Relaxed surfaces of Bi3OTe3 (P63/m)

Miller indices refer to the conventional cell with roughly a = 9.1 Å, c = 6.6 Å. A slab's termination, or an adsorbate's site, needn't be the most stable one. Unless it was free, the lattice is the bulk crystal's, which may come from another functional.

A (10-12) slab with CO added as an adsorbate (18 Bi, 1 C, 7 O and 18 Te atoms), relaxed in RPBE with the first 28 atoms held:
44
Lattice="9.2562 0 0 0 17.3429 0 0 0 24.0916" pbc="T T F"
Te 1.599 11.358 6.157
Bi 7.937 9.904 6.769
Te 5.69 7.922 7.281
O 0.02 8.238 7.298
Bi 2.331 8.571 7.267
Te 7.123 17.209 7.328
Bi 0.753 16.455 7.528
Bi 8.395 6.267 8.021
O 9.231 14.491 8.096
Bi 6.817 14.307 8.192
Te 2.075 5.493 8.28
Te 3.586 14.845 8.302
Bi 1.343 12.83 8.728
Te 6.197 3.808 9.211
Te 7.631 11.342 9.331
Bi 3.284 2.436 9.764
Te 2.56 9.662 10.198
O 4.586 0.748 10.448
Bi 6.857 0.927 10.398
Bi 5.572 8.807 10.369
Te 0.971 0.413 10.489
O 4.671 6.819 11.143
Te 8.285 7.154 11.102
Bi 2.399 6.64 11.193
Bi 3.684 16.103 11.223
Te 6.696 15.247 11.394
Bi 5.972 5.13 11.828
Te 1.625 13.567 12.261
Te 3.054 3.757 12.383
Bi 7.912 12.077 12.863
Te 7.167 2.082 13.309
Te 5.669 10.065 13.293
Bi 2.413 10.597 13.402
O 0.019 10.422 13.48
Bi 0.859 1.31 13.578
Bi 8.49 8.452 14.087
Te 2.137 7.682 14.262
Bi 6.927 16.336 14.332
O 9.231 16.676 14.308
Te 3.55 16.992 14.318
Bi 1.31 15.006 14.827
Te 7.653 13.552 15.441
C 7.529 5.857 16.001
O 7.461 5.313 17.001

A (10-12) slab with CO added as an adsorbate (18 Bi, 1 C, 7 O and 18 Te atoms), relaxed in RPBE with the first 28 atoms held:
44
Lattice="9.2562 0 0 0 17.3429 0 0 0 24.0916" pbc="T T F"
Te 1.599 11.358 6.157
Bi 7.937 9.904 6.769
Te 5.69 7.922 7.281
O 0.02 8.238 7.298
Bi 2.331 8.571 7.267
Te 7.123 17.209 7.328
Bi 0.753 16.455 7.528
Bi 8.395 6.267 8.021
O 9.231 14.491 8.096
Bi 6.817 14.307 8.192
Te 2.075 5.493 8.28
Te 3.586 14.845 8.302
Bi 1.343 12.83 8.728
Te 6.197 3.808 9.211
Te 7.631 11.342 9.331
Bi 3.284 2.436 9.764
Te 2.56 9.662 10.198
O 4.586 0.748 10.448
Bi 6.857 0.927 10.398
Bi 5.572 8.807 10.369
Te 0.971 0.413 10.489
O 4.671 6.819 11.143
Te 8.285 7.154 11.102
Bi 2.399 6.64 11.193
Bi 3.684 16.103 11.223
Te 6.696 15.247 11.394
Bi 5.972 5.13 11.828
Te 1.625 13.567 12.261
Te 3.057 3.758 12.384
Bi 7.912 12.08 12.862
Te 7.171 2.085 13.31
Te 5.674 10.06 13.294
Bi 2.432 10.595 13.394
O 0.02 10.414 13.478
Bi 0.862 1.311 13.574
Bi 8.503 8.452 14.071
Te 2.138 7.685 14.26
Bi 6.93 16.34 14.329
O 9.235 16.674 14.297
Te 3.554 16.993 14.318
Bi 1.315 15.011 14.831
Te 7.653 13.553 15.439
C 3.509 12.61 17.623
O 4.022 11.861 18.311

A (10-12) slab with CO added as an adsorbate (18 Bi, 1 C, 7 O and 18 Te atoms), relaxed in RPBE with the first 28 atoms held:
44
Lattice="9.2562 0 0 0 17.3429 0 0 0 24.0916" pbc="T T F"
Te 1.599 11.358 6.157
Bi 7.937 9.904 6.769
Te 5.69 7.922 7.281
O 0.02 8.238 7.298
Bi 2.331 8.571 7.267
Te 7.123 17.209 7.328
Bi 0.753 16.455 7.528
Bi 8.395 6.267 8.021
O 9.231 14.491 8.096
Bi 6.817 14.307 8.192
Te 2.075 5.493 8.28
Te 3.586 14.845 8.302
Bi 1.343 12.83 8.728
Te 6.197 3.808 9.211
Te 7.631 11.342 9.331
Bi 3.284 2.436 9.764
Te 2.56 9.662 10.198
O 4.586 0.748 10.448
Bi 6.857 0.927 10.398
Bi 5.572 8.807 10.369
Te 0.971 0.413 10.489
O 4.671 6.819 11.143
Te 8.285 7.154 11.102
Bi 2.399 6.64 11.193
Bi 3.684 16.103 11.223
Te 6.696 15.247 11.394
Bi 5.972 5.13 11.828
Te 1.625 13.567 12.261
Te 3.049 3.758 12.377
Bi 7.764 12.334 13
Te 5.574 10.143 13.242
Te 7.202 2.192 13.263
Bi 2.663 10.58 13.387
Bi 0.867 1.371 13.553
O 8.965 10.42 13.677
Te 2.514 7.632 14.253
Bi 6.901 16.455 14.32
O 9.22 16.743 14.279
Te 3.541 17.025 14.321
Bi 8.882 7.385 14.437
C 8.65 9.747 14.762
Bi 1.296 15.079 14.807
Te 7.545 13.739 15.543
O 8.22 10.144 15.827

A (10-12) slab with CO2H added as an adsorbate (18 Bi, 1 C, 1 H, 8 O and 18 Te atoms), relaxed in RPBE with the first 28 atoms held:
46
Lattice="9.2562 0 0 0 17.3429 0 0 0 24.0916" pbc="T T F"
Te 1.599 11.358 6.157
Bi 7.937 9.904 6.769
Te 5.69 7.922 7.281
O 0.02 8.238 7.298
Bi 2.331 8.571 7.267
Te 7.123 17.209 7.328
Bi 0.753 16.455 7.528
Bi 8.395 6.267 8.021
O 9.231 14.491 8.096
Bi 6.817 14.307 8.192
Te 2.075 5.493 8.28
Te 3.586 14.845 8.302
Bi 1.343 12.83 8.728
Te 6.197 3.808 9.211
Te 7.631 11.342 9.331
Bi 3.284 2.436 9.764
Te 2.56 9.662 10.198
O 4.586 0.748 10.448
Bi 6.857 0.927 10.398
Bi 5.572 8.807 10.369
Te 0.971 0.413 10.489
O 4.671 6.819 11.143
Te 8.285 7.154 11.102
Bi 2.399 6.64 11.193
Bi 3.684 16.103 11.223
Te 6.696 15.247 11.394
Bi 5.972 5.13 11.828
Te 1.625 13.567 12.261
Te 3.054 3.756 12.377
Bi 7.909 12.116 12.862
Te 7.174 2.095 13.298
Te 5.67 10.081 13.292
O 9.248 10.433 13.507
Bi 2.342 10.591 13.545
Bi 0.858 1.274 13.571
Bi 8.402 8.473 14.143
Te 2.095 7.664 14.332
Bi 6.923 16.354 14.315
O 9.221 16.66 14.267
Te 3.549 16.967 14.301
Bi 1.287 14.971 14.872
Te 7.638 13.568 15.442
C 2.407 11.402 15.864
O 2.393 12.591 16.141
H 2.513 9.59 16.448
O 2.525 10.484 16.858

A (10-12) slab with CO2H added as an adsorbate (18 Bi, 1 C, 1 H, 8 O and 18 Te atoms), relaxed in RPBE with the first 28 atoms held:
46
Lattice="9.2562 0 0 0 17.3429 0 0 0 24.0916" pbc="T T F"
Te 1.599 11.358 6.157
Bi 7.937 9.904 6.769
Te 5.69 7.922 7.281
O 0.02 8.238 7.298
Bi 2.331 8.571 7.267
Te 7.123 17.209 7.328
Bi 0.753 16.455 7.528
Bi 8.395 6.267 8.021
O 9.231 14.491 8.096
Bi 6.817 14.307 8.192
Te 2.075 5.493 8.28
Te 3.586 14.845 8.302
Bi 1.343 12.83 8.728
Te 6.197 3.808 9.211
Te 7.631 11.342 9.331
Bi 3.284 2.436 9.764
Te 2.56 9.662 10.198
O 4.586 0.748 10.448
Bi 6.857 0.927 10.398
Bi 5.572 8.807 10.369
Te 0.971 0.413 10.489
O 4.671 6.819 11.143
Te 8.285 7.154 11.102
Bi 2.399 6.64 11.193
Bi 3.684 16.103 11.223
Te 6.696 15.247 11.394
Bi 5.972 5.13 11.828
Te 1.625 13.567 12.261
Te 3.059 3.782 12.359
Te 7.237 2.196 13.196
Te 5.805 10.144 13.219
Bi 2.715 10.414 13.3
Bi 0.9 1.214 13.546
Bi 8.742 11.275 13.94
Bi 8.427 8.136 14.129
Te 2.13 7.577 14.212
O 9.17 16.682 14.207
Bi 6.88 16.407 14.264
Te 3.515 16.979 14.257
Bi 1.127 14.877 14.879
Te 7.55 13.892 15.665
O 1.758 12.46 16.087
O 0.118 10.863 16.157
C 1.085 11.561 16.652
O 1.372 11.21 17.945
H 2.111 11.784 18.215

A (10-12) slab with CO2H added as an adsorbate (18 Bi, 1 C, 1 H, 8 O and 18 Te atoms), relaxed in RPBE with the first 28 atoms held:
46
Lattice="9.2562 0 0 0 17.3429 0 0 0 24.0916" pbc="T T F"
Te 1.599 11.358 6.157
Bi 7.937 9.904 6.769
Te 5.69 7.922 7.281
O 0.02 8.238 7.298
Bi 2.331 8.571 7.267
Te 7.123 17.209 7.328
Bi 0.753 16.455 7.528
Bi 8.395 6.267 8.021
O 9.231 14.491 8.096
Bi 6.817 14.307 8.192
Te 2.075 5.493 8.28
Te 3.586 14.845 8.302
Bi 1.343 12.83 8.728
Te 6.197 3.808 9.211
Te 7.631 11.342 9.331
Bi 3.284 2.436 9.764
Te 2.56 9.662 10.198
O 4.586 0.748 10.448
Bi 6.857 0.927 10.398
Bi 5.572 8.807 10.369
Te 0.971 0.413 10.489
O 4.671 6.819 11.143
Te 8.285 7.154 11.102
Bi 2.399 6.64 11.193
Bi 3.684 16.103 11.223
Te 6.696 15.247 11.394
Bi 5.972 5.13 11.828
Te 1.625 13.567 12.261
Te 3.054 3.764 12.372
Bi 7.819 12.122 12.825
Te 7.193 2.158 13.264
Te 5.721 10.032 13.304
Bi 2.525 10.452 13.339
Bi 0.853 1.279 13.564
Bi 8.882 9.149 13.968
Te 2.336 7.543 14.188
Bi 6.863 16.381 14.283
O 9.187 16.669 14.258
Te 3.506 16.955 14.323
Bi 1.221 14.965 14.825
Te 7.525 13.615 15.369
O 1.481 11.266 15.975
O 8.984 9.793 16.158
C 0.622 10.62 16.61
O 0.538 10.741 17.977
H 1.251 11.357 18.225

A (10-11) slab (12 Bi, 4 O and 12 Te atoms), relaxed in RPBE:
28
Lattice="9.2562 0 0 4.6281 10.3923 0 0 0 24.1805" pbc="T T F"
Te 7.097 1.441 7.362
Bi 0.665 0.719 7.731
Te 6.245 5.917 8.024
Bi 3.454 4.754 8.938
O 4.604 9.423 8.916
Bi 11.335 9.322 9.033
Te 8.237 9.883 8.968
Te 10.25 2.898 9.964
O 4.632 3.31 10.045
Bi 6.982 3.467 9.968
Bi 5.959 8.089 10.027
Te 12.247 6.818 10.974
Bi 3.689 1.638 11.317
Te 6.641 0.846 11.688
Te 7.244 5.598 12.493
Bi 10.195 4.806 12.863
Te 6.266 10.019 13.207
O 9.253 3.133 14.136
Bi 6.902 2.977 14.212
Te 3.634 3.546 14.216
Bi 12.553 8.747 14.154
Bi 7.177 7.514 15.148
Bi 1.174 1.69 15.243
Te 10.275 6.954 15.213
O 4.653 7.414 15.265
Te 7.64 0.527 16.157
Bi 3.963 5.725 16.45
Te 6.787 5.003 16.819

A (10-11) slab with CO added as an adsorbate (12 Bi, 1 C, 5 O and 12 Te atoms), relaxed in RPBE with the first 17 atoms held:
30
Lattice="9.2562 0 0 4.6281 10.3923 0 0 0 24.1805" pbc="T T F"
Te 7.097 1.441 6.112
Bi 0.665 0.719 6.481
Te 6.245 5.917 6.774
Bi 3.454 4.754 7.688
O 4.604 9.423 7.666
Te 8.237 9.883 7.718
Bi 11.335 9.322 7.783
Te 10.25 2.898 8.714
Bi 6.982 3.467 8.718
O 4.632 3.31 8.795
Bi 5.959 8.089 8.777
Te 12.247 6.818 9.724
Bi 3.689 1.638 10.067
Te 6.641 0.846 10.438
Te 7.244 5.598 11.243
Bi 10.195 4.806 11.613
Te 6.266 10.019 11.957
O 9.252 3.129 12.883
Bi 12.555 8.744 12.911
Bi 6.911 2.974 12.964
Te 3.63 3.545 12.965
Bi 7.173 7.514 13.9
Bi 1.178 1.695 14.001
Te 10.275 6.955 13.978
O 4.651 7.409 14.026
Te 7.647 0.527 14.918
Bi 3.966 5.718 15.214
Te 6.786 5.007 15.586
C 3.384 0.458 17.388
O 8.558 10.315 18.232

A (10-11) slab with CO2H added as an adsorbate (12 Bi, 1 C, 1 H, 6 O and 12 Te atoms), relaxed in RPBE with the first 17 atoms held:
32
Lattice="9.2562 0 0 4.6281 10.3923 0 0 0 24.1805" pbc="T T F"
Te 7.097 1.441 6.112
Bi 0.665 0.719 6.481
Te 6.245 5.917 6.774
Bi 3.454 4.754 7.688
O 4.604 9.423 7.666
Te 8.237 9.883 7.718
Bi 11.335 9.322 7.783
Te 10.25 2.898 8.714
Bi 6.982 3.467 8.718
O 4.632 3.31 8.795
Bi 5.959 8.089 8.777
Te 12.247 6.818 9.724
Bi 3.689 1.638 10.067
Te 6.641 0.846 10.438
Te 7.244 5.598 11.243
Bi 10.195 4.806 11.613
Te 6.266 10.019 11.957
O 9.247 3.116 12.825
Bi 6.912 2.96 12.948
Bi 12.554 8.764 12.944
Te 3.657 3.573 13.005
Bi 1.166 1.691 14.023
Te 10.321 6.958 13.971
O 4.659 7.435 14.124
Bi 7.043 7.572 14.055
Te 7.631 0.542 14.924
Bi 3.894 5.697 15.254
Te 6.739 5.062 15.763
O 7.046 10.299 15.901
C 7.056 9.081 16.012
H 7.082 7.548 17.143
O 7.103 8.526 17.25

A (10-11) slab with CO2H added as an adsorbate (12 Bi, 1 C, 1 H, 6 O and 12 Te atoms), relaxed in RPBE with the first 17 atoms held:
32
Lattice="9.2562 0 0 4.6281 10.3923 0 0 0 24.1805" pbc="T T F"
Te 7.097 1.441 6.112
Bi 0.665 0.719 6.481
Te 6.245 5.917 6.774
Bi 3.454 4.754 7.688
O 4.604 9.423 7.666
Te 8.237 9.883 7.718
Bi 11.335 9.322 7.783
Te 10.25 2.898 8.714
Bi 6.982 3.467 8.718
O 4.632 3.31 8.795
Bi 5.959 8.089 8.777
Te 12.247 6.818 9.724
Bi 3.689 1.638 10.067
Te 6.641 0.846 10.438
Te 7.244 5.598 11.243
Bi 10.195 4.806 11.613
Te 6.266 10.019 11.957
O 9.231 3.131 12.847
Bi 12.559 8.745 12.923
Bi 6.874 2.995 12.971
Te 3.633 3.538 12.979
Bi 1.137 1.697 13.989
Te 10.356 6.926 13.973
O 4.664 7.377 14.09
Bi 6.984 7.551 14.161
Te 7.629 0.524 14.914
Bi 3.869 5.659 15.246
Te 6.733 4.911 15.641
O 7.492 9.997 16.192
C 6.769 8.814 16.256
H 2.803 0.013 17.087
O 6.159 8.485 17.248

A (10-12) slab with N added as an adsorbate (18 Bi, 1 N, 6 O and 18 Te atoms), relaxed in RPBE with the first 28 atoms held:
43
Lattice="9.2562 0 0 0 17.3429 0 0 0 24.0916" pbc="T T F"
Te 1.599 11.358 6.157
Bi 7.937 9.904 6.769
Te 5.69 7.922 7.281
O 0.02 8.238 7.298
Bi 2.331 8.571 7.267
Te 7.123 17.209 7.328
Bi 0.753 16.455 7.528
Bi 8.395 6.267 8.021
O 9.231 14.491 8.096
Bi 6.817 14.307 8.192
Te 2.075 5.493 8.28
Te 3.586 14.845 8.302
Bi 1.343 12.83 8.728
Te 6.197 3.808 9.211
Te 7.631 11.342 9.331
Bi 3.284 2.436 9.764
Te 2.56 9.662 10.198
O 4.586 0.748 10.448
Bi 6.857 0.927 10.398
Bi 5.572 8.807 10.369
Te 0.971 0.413 10.489
O 4.671 6.819 11.143
Te 8.285 7.154 11.102
Bi 2.399 6.64 11.193
Bi 3.684 16.103 11.223
Te 6.696 15.247 11.394
Bi 5.972 5.13 11.828
Te 1.625 13.567 12.261
Te 3.086 3.78 12.349
Bi 7.941 12.094 12.841
Te 7.204 2.096 13.194
Te 5.713 10.042 13.234
O 0.042 10.465 13.477
Bi 0.938 0.971 13.652
Bi 2.447 10.94 13.848
Bi 8.581 8.488 14.005
Te 2.142 7.603 14.211
Te 3.516 16.74 14.246
Bi 7.009 16.352 14.306
O 9.147 16.602 14.296
Bi 1.577 13.962 15.296
Te 7.64 13.489 15.442
N 2.305 12.019 15.64

A (10-12) slab with N added as an adsorbate (18 Bi, 1 N, 6 O and 18 Te atoms), relaxed in RPBE with the first 28 atoms held:
43
Lattice="9.2562 0 0 0 17.3429 0 0 0 24.0916" pbc="T T F"
Te 1.599 11.358 6.157
Bi 7.937 9.904 6.769
Te 5.69 7.922 7.281
O 0.02 8.238 7.298
Bi 2.331 8.571 7.267
Te 7.123 17.209 7.328
Bi 0.753 16.455 7.528
Bi 8.395 6.267 8.021
O 9.231 14.491 8.096
Bi 6.817 14.307 8.192
Te 2.075 5.493 8.28
Te 3.586 14.845 8.302
Bi 1.343 12.83 8.728
Te 6.197 3.808 9.211
Te 7.631 11.342 9.331
Bi 3.284 2.436 9.764
Te 2.56 9.662 10.198
O 4.586 0.748 10.448
Bi 6.857 0.927 10.398
Bi 5.572 8.807 10.369
Te 0.971 0.413 10.489
O 4.671 6.819 11.143
Te 8.285 7.154 11.102
Bi 2.399 6.64 11.193
Bi 3.684 16.103 11.223
Te 6.696 15.247 11.394
Bi 5.972 5.13 11.828
Te 1.625 13.567 12.261
Te 3.045 3.77 12.372
Bi 7.997 11.904 12.966
Te 5.527 10.139 13.221
Te 7.158 2.049 13.313
Bi 2.448 10.511 13.423
Bi 0.85 1.299 13.568
O 9.24 10.229 13.685
Te 2.678 7.614 14.326
Bi 6.934 16.311 14.318
O 9.228 16.67 14.295
Te 3.555 17.003 14.303
Bi 8.38 8.347 14.494
Bi 1.322 15 14.806
N 0.82 7.311 15.026
Te 7.675 13.52 15.447

A (10-12) slab (18 Bi, 6 O and 18 Te atoms), relaxed in RPBE with the first 28 atoms held:
42
Lattice="9.2562 0 0 0 17.3429 0 0 0 24.0916" pbc="T T F"
Te 1.599 11.358 6.157
Bi 7.937 9.904 6.769
Te 5.69 7.922 7.281
O 0.02 8.238 7.298
Bi 2.331 8.571 7.267
Te 7.123 17.209 7.328
Bi 0.753 16.455 7.528
Bi 8.395 6.267 8.021
O 9.231 14.491 8.096
Bi 6.817 14.307 8.192
Te 2.075 5.493 8.28
Te 3.586 14.845 8.302
Bi 1.343 12.83 8.728
Te 6.197 3.808 9.211
Te 7.631 11.342 9.331
Bi 3.284 2.436 9.764
Te 2.56 9.662 10.198
O 4.586 0.748 10.448
Bi 6.857 0.927 10.398
Bi 5.572 8.807 10.369
Te 0.971 0.413 10.489
O 4.671 6.819 11.143
Te 8.285 7.154 11.102
Bi 2.399 6.64 11.193
Bi 3.684 16.103 11.223
Te 6.696 15.247 11.394
Bi 5.972 5.13 11.828
Te 1.625 13.567 12.261
Te 3.087 3.776 12.358
Bi 7.822 12.055 12.886
Te 7.198 2.04 13.259
Te 5.619 10.069 13.305
O 9.247 10.458 13.488
Bi 2.325 10.898 13.63
Bi 0.953 0.991 13.667
Bi 8.556 8.443 14.074
Te 2.161 7.754 14.236
Bi 7.053 16.363 14.323
O 9.194 16.596 14.327
Te 3.507 16.659 14.342
Bi 1.612 14.097 15.065
Te 7.874 13.463 15.509

A (10-11) slab with N added as an adsorbate (12 Bi, 1 N, 4 O and 12 Te atoms), relaxed in RPBE with the first 17 atoms held:
29
Lattice="9.2562 0 0 4.6281 10.3923 0 0 0 24.1805" pbc="T T F"
Te 7.097 1.441 6.112
Bi 0.665 0.719 6.481
Te 6.245 5.917 6.774
Bi 3.454 4.754 7.688
O 4.604 9.423 7.666
Te 8.237 9.883 7.718
Bi 11.335 9.322 7.783
Te 10.25 2.898 8.714
Bi 6.982 3.467 8.718
O 4.632 3.31 8.795
Bi 5.959 8.089 8.777
Te 12.247 6.818 9.724
Bi 3.689 1.638 10.067
Te 6.641 0.846 10.438
Te 7.244 5.598 11.243
Bi 10.195 4.806 11.613
Te 6.266 10.019 11.957
O 9.261 3.085 12.798
Te 3.67 3.379 12.829
Bi 12.392 8.957 12.827
Bi 6.946 3.012 13.053
N 10.583 5.852 13.589
O 4.237 7.311 13.812
Bi 1.192 1.687 13.956
Bi 6.696 7.298 13.978
Te 9.904 7.714 14.184
Bi 3.193 5.646 14.771
Te 7.684 0.591 14.985
Te 6.612 4.843 15.532

A (10-11) slab with N added as an adsorbate (12 Bi, 1 N, 4 O and 12 Te atoms), relaxed in RPBE with the first 17 atoms held:
29
Lattice="9.2562 0 0 4.6281 10.3923 0 0 0 24.1805" pbc="T T F"
Te 7.097 1.441 6.112
Bi 0.665 0.719 6.481
Te 6.245 5.917 6.774
Bi 3.454 4.754 7.688
O 4.604 9.423 7.666
Te 8.237 9.883 7.718
Bi 11.335 9.322 7.783
Te 10.25 2.898 8.714
Bi 6.982 3.467 8.718
O 4.632 3.31 8.795
Bi 5.959 8.089 8.777
Te 12.247 6.818 9.724
Bi 3.689 1.638 10.067
Te 6.641 0.846 10.438
Te 7.244 5.598 11.243
Bi 10.195 4.806 11.613
Te 6.266 10.019 11.957
Te 3.723 3.45 12.514
Bi 12.828 9.105 13.029
O 9.374 3.374 13.16
Bi 7.153 3.017 13.429
Te 10.422 6.966 13.735
Bi 6.791 7.357 13.799
O 4.665 7.578 14.08
Bi 1.661 2.28 14.455
Te 7.871 0.697 15.252
Te 6.415 4.897 15.625
Bi 3.1 5.586 15.751
N 2.255 3.733 15.877

A (10-11) slab (12 Bi, 4 O and 12 Te atoms), relaxed in RPBE with the first 17 atoms held:
28
Lattice="9.2562 0 0 4.6281 10.3923 0 0 0 24.1805" pbc="T T F"
Te 7.097 1.441 6.112
Bi 0.665 0.719 6.481
Te 6.245 5.917 6.774
Bi 3.454 4.754 7.688
O 4.604 9.423 7.666
Te 8.237 9.883 7.718
Bi 11.335 9.322 7.783
Te 10.25 2.898 8.714
Bi 6.982 3.467 8.718
O 4.632 3.31 8.795
Bi 5.959 8.089 8.777
Te 12.247 6.818 9.724
Bi 3.689 1.638 10.067
Te 6.641 0.846 10.438
Te 7.244 5.598 11.243
Bi 10.195 4.806 11.613
Te 6.266 10.019 11.957
O 9.253 3.138 12.896
Bi 12.548 8.75 12.908
Bi 6.907 2.978 12.969
Te 3.628 3.54 12.97
Bi 7.16 7.529 13.894
Bi 1.172 1.689 14.005
Te 10.269 6.965 13.966
O 4.642 7.41 14.016
Te 7.64 0.529 14.92
Bi 3.961 5.723 15.214
Te 6.777 5.014 15.584

A (21-32) slab (48 Bi, 16 O and 48 Te atoms), relaxed in r2SCAN+rVV10:
112
Lattice="11.0832 0 0 -3.5088 18.7914 0 0 0 33.6431" pbc="T T F"
Bi 2.977 16.129 7.435
Te -1.422 13.018 8.194
Bi 0.695 18.076 8.158
Te 6.044 10.485 8.265
Bi 7.425 15.161 8.418
O 1.222 16.034 8.718
Te 2.902 13.107 9.141
Te 4.982 17.013 9.344
Bi 6.553 7.757 9.465
O 6.657 13.866 9.95
Bi 3.661 10.16 10.145
Bi 0.378 14.525 10.144
Te -1.842 16.806 10.104
Te 5.096 0.969 10.273
Te 2.296 5.119 10.296
Bi 7.747 11.942 10.312
Te 9.833 2.403 10.368
Bi 0.089 7.17 10.517
O 4.796 8.136 10.618
Bi 4.799 14.408 11.112
Te 6.55 5.088 11.276
Te 8.568 8.923 11.384
Bi 6.834 18.459 11.668
O -0.746 5.883 12.038
Bi 4.106 6.704 12.165
Bi 7.473 2.038 12.318
Bi 0.36 3.938 12.406
Te 1.766 8.861 12.397
Te 5.324 11.604 12.388
Te 2.283 15.961 12.473
Bi 0.143 18.195 12.505
Te -1.339 13.183 12.627
O 8.52 0.173 12.879
Bi 8.493 6.377 13.234
Te 6.663 15.904 13.526
Te 1.215 1.009 13.643
Bi -0.816 10.421 13.794
O -0.59 16.732 14.316
Te 9.078 3.635 14.492
Bi 4.276 17.594 14.452
Te 5.493 0.978 14.567
Bi 7.351 12.818 14.629
Te 2.387 5.283 14.729
Te 5.935 7.968 14.685
Bi 0.48 14.886 14.674
Bi 3.63 10.126 14.848
O 8.48 10.928 15.037
Bi -2.32 17.206 15.521
Te -0.856 7.888 15.655
Te 1.236 11.774 15.818
Bi 2.907 2.516 15.948
O 2.944 8.738 16.45
Bi 7.858 9.572 16.658
Te 9.588 0.06 16.771
Bi 0.007 4.892 16.799
Bi 4.058 6.872 16.844
Te -1.902 14.46 16.807
Te 2.459 16.095 16.836
Te 5.561 11.704 16.872
Bi 7.291 2.191 16.985
O 1.122 3.025 17.193
Bi 1.159 9.247 17.695
Te -0.68 18.781 17.825
Te 4.922 3.875 17.988
Bi 2.877 13.349 18.122
O 6.668 0.836 18.606
Bi 0.435 1.638 18.796
Te 1.678 6.481 18.914
Te 9.214 3.795 18.958
Bi 0.077 15.669 18.969
Bi 4.289 17.737 19.015
Te -1.428 10.786 19.076
Te 6.071 8.128 19.151
Bi 7.364 12.961 19.191
O 1.147 13.823 19.327
Bi 4.881 1.342 19.849
Te 2.85 10.755 20
Te 4.977 14.651 20.118
Bi 6.655 5.387 20.409
O 6.628 11.59 20.764
Te 1.895 17.372 21.017
Bi 0.414 12.36 21.139
Te 2.3 2.903 21.246
Bi 3.706 7.826 21.238
Te -1.727 14.593 21.17
Te 9.825 0.16 21.255
Bi 7.676 9.725 21.325
Bi -0.04 5.06 21.478
O 4.812 5.881 21.605
Bi 4.806 12.096 21.976
Te 6.58 2.84 22.259
Te 8.599 6.675 22.367
Bi 6.841 16.147 22.531
O 10.353 3.627 23.025
Bi 3.976 4.594 23.126
Te 1.769 6.645 23.347
Te 5.316 9.36 23.275
Bi 3.893 18.612 23.331
Te -1.03 10.795 23.37
Bi 0.404 1.604 23.498
Te 2.399 13.749 23.539
Bi 0.178 16.03 23.499
O 4.983 16.689 23.693
Bi 8.596 4.006 24.178
Te 6.658 13.542 24.299
Te -2.345 17.448 24.502
O -0.665 14.521 24.925
Bi 4.215 15.394 25.225
Te 9.104 1.278 25.378
Te 1.979 17.537 25.449
Bi -0.138 12.479 25.486
Bi -2.42 14.426 26.208

A (11-21) slab (30 Bi, 10 O and 30 Te atoms), relaxed in r2SCAN+rVV10:
70
Lattice="11.0832 0 0 0.1392 11.0823 0 0 0 33.3341" pbc="T T F"
Bi 6.649 8.36 7.294
Bi 4.352 10.411 7.652
Bi 11.138 7.553 8.427
Te 2.3 5.44 8.622
O 4.915 8.526 8.593
Te 8.683 9.568 8.961
Te 9.82 2.848 9.189
Te 5.104 1.409 9.375
Te 6.57 5.671 9.526
Te 1.833 9.511 9.808
O 10.332 6.552 10.154
Bi 4.065 7.275 10.246
Bi 0.346 4.731 10.897
Bi 10.334 0.418 10.977
Bi 7.459 2.924 11.185
Bi 8.467 7.321 11.161
Bi 3.672 0.283 11.848
O 8.522 1.139 12.067
Te 5.981 9.172 12.292
Te 1.223 2.069 12.656
Te 9.054 4.882 13.013
Te 2.34 6.488 12.956
Te 10.296 9.299 13.283
Te 5.492 2.264 13.592
Bi 7.797 0.076 13.845
O 3.041 10.259 13.902
Bi 4.123 8.532 14.618
Bi 2.889 4.019 14.651
Bi 11.073 6.531 15.048
Bi 1.307 10.96 14.975
Bi 7.271 3.906 15.706
O 1.105 4.764 15.795
Te 9.569 1.75 15.94
Te 4.917 5.757 16.385
Te 6.116 10.182 16.538
Te 1.736 8.518 16.797
Te 2.797 1.861 16.949
Te 9.228 5.867 17.394
O 6.609 2.854 17.539
Bi 0.443 3.711 17.628
Bi 7.724 1.086 18.286
Bi 6.546 7.74 18.359
Bi 4.825 3.599 18.683
Bi 3.73 10.168 18.716
O 4.812 8.441 19.432
Bi 10.999 7.541 19.489
Te 2.221 5.354 19.743
Te 8.64 9.401 20.051
Te 9.743 2.735 20.321
Te 5.373 1.129 20.378
Te 6.491 5.548 20.679
Te 1.871 9.527 21.042
O 10.274 6.478 21.267
Bi 4.041 7.335 21.486
Bi 0.255 4.693 22.149
Bi 10.33 0.296 22.174
Bi 7.368 2.886 22.437
Bi 8.463 7.2 22.358
Bi 3.649 0.342 23.088
O 8.465 1.065 23.181
Te 6.02 9.189 23.526
Te 1.144 1.947 23.808
Te 2.609 6.208 23.959
Te 8.977 4.769 24.145
Te 10.253 9.132 24.374
Te 5.413 2.177 24.712
O 2.938 10.173 24.741
Bi 7.659 0.065 24.907
Bi 3.5 8.288 25.682
Bi 1.204 10.339 26.041
